Relaxed structures from a DFT study of NMe3 adsorbed on Ru(0001), with a full layer of H in fcc hollows

They can include metastable forms and reference structures, such as a clean host or a free molecule. Learned potentials proposed many of the starting structures, and made any amorphous part.

A slab (C3H25NRu64), relaxed in r2SCAN+rVV10 with the first 32 atoms held:
93
Lattice="10.788 0 0 -5.394 9.3427 0 0 0 28" pbc="T T F"
Ru 0 1.557 5
Ru 2.697 1.557 5
Ru 5.394 1.557 5
Ru 8.091 1.557 5
Ru -1.349 3.893 5
Ru 1.349 3.893 5
Ru 4.045 3.893 5
Ru 6.743 3.893 5
Ru -2.697 6.229 5
Ru 0 6.229 5
Ru 2.697 6.229 5
Ru 5.394 6.229 5
Ru -4.045 8.564 5
Ru -1.349 8.564 5
Ru 1.349 8.564 5
Ru 4.045 8.564 5
Ru 1.349 0.779 7.126
Ru 4.045 0.779 7.126
Ru 6.743 0.779 7.126
Ru 9.44 0.779 7.126
Ru 0 3.114 7.126
Ru 2.697 3.114 7.126
Ru 5.394 3.114 7.126
Ru 8.091 3.114 7.126
Ru -1.349 5.45 7.126
Ru 1.349 5.45 7.126
Ru 4.045 5.45 7.126
Ru 6.743 5.45 7.126
Ru -2.697 7.786 7.126
Ru 0 7.786 7.126
Ru 2.697 7.786 7.126
Ru 5.394 7.786 7.126
Ru 0.004 1.554 9.226
Ru 2.703 1.554 9.226
Ru 5.401 1.554 9.233
Ru 8.094 1.554 9.232
Ru -1.345 3.891 9.234
Ru 1.355 3.891 9.226
Ru 4.052 3.889 9.232
Ru 6.748 3.889 9.237
Ru -2.692 6.228 9.238
Ru 0.004 6.228 9.233
Ru 2.703 6.227 9.233
Ru 5.397 6.226 9.237
Ru -4.039 8.561 9.233
Ru -1.342 8.56 9.232
Ru 1.353 8.562 9.237
Ru 4.05 8.561 9.234
Ru 1.359 0.8 11.312
Ru 4.04 0.779 11.338
Ru 6.75 0.774 11.342
Ru 9.459 0.783 11.338
Ru 0.027 3.096 11.313
Ru 2.682 3.099 11.312
Ru 5.407 3.114 11.339
Ru 8.098 3.115 11.34
Ru -1.347 5.446 11.338
Ru 1.359 5.431 11.337
Ru 4.057 5.446 11.34
Ru 6.749 5.446 11.34
Ru -2.69 7.777 11.341
Ru 0.008 7.783 11.342
Ru 2.705 7.78 11.342
Ru 5.404 7.776 11.338
H 4.042 2.332 12.35
H 0.016 4.652 12.35
H 0.019 0.007 12.351
H 2.694 0.019 12.376
H -1.308 2.329 12.376
H 6.752 2.328 12.382
H 2.692 4.639 12.377
H -2.679 4.663 12.385
H 5.399 4.659 12.385
H -4.034 7.01 12.384
H -1.335 7.001 12.382
H 1.359 6.994 12.374
H 4.056 7.002 12.382
H 0.004 9.341 12.377
H 2.715 9.34 12.374
H 1.375 2.33 13.465
N 1.375 2.331 14.539
H 1.13 0.245 14.579
H -0.379 1.176 14.564
H 3.253 1.391 14.563
H 3.303 3.164 14.582
H -0.311 3.586 14.581
H 1.249 4.428 14.563
C 0.628 1.126 14.976
C 2.792 2.287 14.976
C 0.704 3.58 14.976
H 0.607 1.107 16.065
H 2.818 2.276 16.065
H 0.7 3.609 16.065

A slab (C3H25NRu64), relaxed in rev-vdW-DF2 with the first 32 atoms held:
93
Lattice="10.8452 0 0 -5.4226 9.3922 0 0 0 28.1484" pbc="T T F"
Ru 0 1.565 5.027
Ru 2.711 1.565 5.027
Ru 5.423 1.565 5.027
Ru 8.134 1.565 5.027
Ru -1.356 3.914 5.027
Ru 1.356 3.914 5.027
Ru 4.066 3.914 5.027
Ru 6.779 3.914 5.027
Ru -2.711 6.262 5.027
Ru 0 6.262 5.027
Ru 2.711 6.262 5.027
Ru 5.423 6.262 5.027
Ru -4.066 8.609 5.027
Ru -1.356 8.609 5.027
Ru 1.356 8.609 5.027
Ru 4.066 8.609 5.027
Ru 1.356 0.783 7.164
Ru 4.066 0.783 7.164
Ru 6.779 0.783 7.164
Ru 9.49 0.783 7.164
Ru 0 3.131 7.164
Ru 2.711 3.131 7.164
Ru 5.423 3.131 7.164
Ru 8.134 3.131 7.164
Ru -1.356 5.479 7.164
Ru 1.356 5.479 7.164
Ru 4.066 5.479 7.164
Ru 6.779 5.479 7.164
Ru -2.711 7.827 7.164
Ru 0 7.827 7.164
Ru 2.711 7.827 7.164
Ru 5.423 7.827 7.164
Ru 0.008 1.561 9.289
Ru 2.712 1.561 9.29
Ru 5.427 1.564 9.277
Ru 8.139 1.564 9.277
Ru -1.352 3.91 9.277
Ru 1.361 3.91 9.279
Ru 4.072 3.91 9.277
Ru 6.783 3.911 9.28
Ru -2.707 6.259 9.277
Ru 0.005 6.258 9.279
Ru 2.717 6.258 9.279
Ru 5.428 6.259 9.276
Ru -4.062 8.611 9.29
Ru -1.351 8.607 9.28
Ru 1.361 8.608 9.279
Ru 4.073 8.607 9.279
Ru 1.363 0.779 11.438
Ru 4.077 0.776 11.393
Ru 6.785 0.781 11.393
Ru 9.493 0.776 11.393
Ru 0.007 3.131 11.394
Ru 2.718 3.133 11.394
Ru 5.431 3.128 11.393
Ru 8.14 3.128 11.393
Ru -1.35 5.475 11.393
Ru 1.363 5.476 11.394
Ru 4.074 5.475 11.394
Ru 6.785 5.473 11.393
Ru -2.7 7.822 11.392
Ru 0.006 7.823 11.394
Ru 2.718 7.823 11.394
Ru 5.425 7.821 11.394
H -1.343 2.341 12.431
H 4.069 2.34 12.429
H 6.788 2.345 12.441
H 1.363 2.403 12.425
H -2.703 4.69 12.441
H 0.005 4.694 12.44
H 2.724 4.694 12.442
H 5.433 4.69 12.441
H -4.059 7.046 12.429
H -1.344 7.035 12.441
H 1.364 7.04 12.439
H 4.075 7.035 12.442
H -2.655 9.361 12.426
H 0.014 9.387 12.441
H 2.715 9.389 12.44
H 5.38 9.356 12.425
N 1.363 0.778 14.552
H 10.108 0.889 14.601
H 3.451 1.025 14.602
H 0.104 2.462 14.602
H 2.511 2.54 14.596
H 5.958 8.238 14.597
H -3.104 8.297 14.601
C 0.137 1.433 14.989
C 2.544 1.513 14.987
C -4.014 8.781 14.987
H 0.07 1.468 16.097
H 2.607 1.557 16.095
H -4.014 8.704 16.095

A slab (C3H25NRu64), relaxed in vdW-DF2 with the first 32 atoms held:
93
Lattice="11.1785 0 0 -5.5893 9.6809 0 0 0 29.0136" pbc="T T F"
Ru 0 1.613 5.181
Ru 2.795 1.613 5.181
Ru 5.589 1.613 5.181
Ru 8.384 1.613 5.181
Ru -1.398 4.034 5.181
Ru 1.398 4.034 5.181
Ru 4.191 4.034 5.181
Ru 6.987 4.034 5.181
Ru -2.795 6.455 5.181
Ru 0 6.455 5.181
Ru 2.795 6.455 5.181
Ru 5.589 6.455 5.181
Ru -4.191 8.874 5.181
Ru -1.398 8.874 5.181
Ru 1.398 8.874 5.181
Ru 4.191 8.874 5.181
Ru 1.398 0.807 7.384
Ru 4.191 0.807 7.384
Ru 6.987 0.807 7.384
Ru 9.782 0.807 7.384
Ru 0 3.227 7.384
Ru 2.795 3.227 7.384
Ru 5.589 3.227 7.384
Ru 8.384 3.227 7.384
Ru -1.398 5.647 7.384
Ru 1.398 5.647 7.384
Ru 4.191 5.647 7.384
Ru 6.987 5.647 7.384
Ru -2.795 8.068 7.384
Ru 0 8.068 7.384
Ru 2.795 8.068 7.384
Ru 5.589 8.068 7.384
Ru 0.009 1.609 9.573
Ru 2.797 1.609 9.574
Ru 5.594 1.611 9.562
Ru 8.39 1.612 9.562
Ru -1.393 4.03 9.562
Ru 1.403 4.03 9.565
Ru 4.198 4.03 9.562
Ru 6.992 4.031 9.567
Ru -2.79 6.451 9.562
Ru 0.005 6.45 9.565
Ru 2.801 6.451 9.565
Ru 5.596 6.451 9.562
Ru -4.186 8.875 9.574
Ru -1.392 8.871 9.565
Ru 1.403 8.872 9.565
Ru 4.198 8.871 9.565
Ru 4.202 0.801 11.743
Ru 6.993 0.805 11.744
Ru 9.784 0.801 11.745
Ru 0.007 3.227 11.744
Ru 2.802 3.228 11.745
Ru 5.596 3.224 11.745
Ru 8.391 3.223 11.745
Ru -1.392 5.643 11.744
Ru 1.404 5.644 11.745
Ru 4.199 5.644 11.746
Ru 6.993 5.644 11.744
Ru -2.784 8.062 11.744
Ru 0.006 8.064 11.745
Ru 2.801 8.064 11.745
Ru 5.592 8.061 11.745
Ru 1.404 0.803 11.779
H -1.385 2.413 12.766
H 4.19 2.413 12.764
H 6.993 2.418 12.769
H 1.404 2.468 12.755
H -2.789 4.836 12.769
H 0.003 4.839 12.769
H 2.804 4.839 12.771
H 5.597 4.836 12.769
H -4.186 7.266 12.764
H -1.39 7.254 12.771
H 1.403 7.258 12.768
H 4.198 7.254 12.771
H -2.748 9.653 12.754
H 0.01 9.678 12.771
H 2.798 9.679 12.77
H 5.551 9.652 12.755
N 1.412 0.799 15.102
H 3.517 0.912 15.147
H 2.687 2.478 15.148
H -3.36 8.537 15.149
H 6.048 8.599 15.148
H 10.499 1.063 15.155
H 0.26 2.565 15.154
C 0.22 1.546 15.542
C 2.656 1.458 15.537
C -4.227 9.073 15.537
H 2.733 1.498 16.637
H 0.15 1.591 16.642
H -4.231 8.987 16.637
